Relaxed structures: P-31c Ti6O(10-10) on F-43m BAs(110)

2 cells of Ti6O(10-10) on 6 of BAs(110), with [0001] along [001]; the film is strained by +1.3% and −0.5% in the plane and +0.0% along its normal. The learned potential PET-MAD placed the film on the substrate, for up to three pairs of terminations. DFT then relaxed up to 6 Å on each side of the interface, with the rest of the substrate held and the rest of the film rigid, and the same atoms of each slab alone.

The strained slab of P-31c Ti6O(10-10) alone (12 O and 72 Ti atoms), relaxed in r2SCAN+rVV10:
84
Lattice="0 9.5609 0 -10.1409 0 0 0 0 25.6" pbc="T T F"
O -5.078 0.729 6.991
O -0.006 0.729 6.991
Ti -8.68 2.009 7.017
Ti -3.609 2.007 7.017
Ti -6.543 9.01 7.013
Ti -1.474 9.012 7.013
Ti -6.541 4.348 7.066
Ti -1.47 4.348 7.066
Ti -8.687 6.669 7.065
Ti -3.618 6.67 7.065
Ti -6.071 1.963 8.312
Ti -1 1.963 8.312
Ti -9.153 9.055 8.31
Ti -4.083 9.055 8.31
O -7.614 5.509 8.353
O -2.543 5.51 8.352
Ti -9.322 4.261 8.496
Ti -4.252 4.261 8.495
Ti -5.907 6.759 8.495
Ti -0.837 6.759 8.495
Ti -8.522 1.94 9.922
Ti -3.452 1.94 9.922
Ti -6.791 4.266 9.851
Ti -1.721 4.266 9.851
Ti -8.437 6.752 9.852
Ti -3.366 6.752 9.852
Ti -6.707 9.08 9.92
Ti -1.636 9.08 9.92
Ti -5.961 2.003 11.324
Ti -0.89 2.003 11.324
Ti -9.268 9.017 11.321
Ti -4.198 9.017 11.321
O -7.614 0.729 11.357
O -2.544 0.729 11.357
Ti -9.309 4.261 11.377
Ti -4.238 4.261 11.377
Ti -5.921 6.758 11.375
Ti -0.85 6.758 11.375
Ti -8.451 1.981 12.806
Ti -3.381 1.981 12.806
Ti -6.747 4.253 12.824
Ti -1.677 4.253 12.824
O -5.08 5.51 12.816
O -0.01 5.51 12.816
Ti -8.487 6.773 12.825
Ti -3.416 6.773 12.825
Ti -6.774 9.035 12.802
Ti -1.704 9.035 12.802
Ti -5.911 1.983 14.301
Ti -0.841 1.983 14.301
Ti -9.289 4.274 14.262
Ti -4.218 4.274 14.262
Ti -5.939 6.744 14.265
Ti -0.868 6.744 14.265
Ti -9.314 9.031 14.304
Ti -4.244 9.031 14.304
O -5.08 0.728 15.736
O -0.01 0.728 15.736
Ti -8.492 1.953 15.753
Ti -3.422 1.953 15.753
Ti -6.778 4.276 15.797
Ti -1.708 4.276 15.797
Ti -8.447 6.733 15.791
Ti -3.377 6.733 15.791
Ti -6.743 9.066 15.751
Ti -1.673 9.066 15.751
Ti -5.941 1.929 17.216
Ti -0.87 1.929 17.216
Ti -9.289 4.239 17.169
Ti -4.219 4.239 17.169
Ti -5.942 6.777 17.172
Ti -0.872 6.777 17.172
Ti -9.286 9.078 17.207
Ti -4.216 9.078 17.207
O -7.614 5.505 17.332
O -2.543 5.505 17.332
Ti -8.624 1.993 18.617
Ti -3.553 1.993 18.617
Ti -6.535 4.294 18.599
Ti -1.464 4.294 18.599
Ti -8.691 6.716 18.597
Ti -3.62 6.716 18.597
Ti -6.599 9.012 18.621
Ti -1.529 9.012 18.621
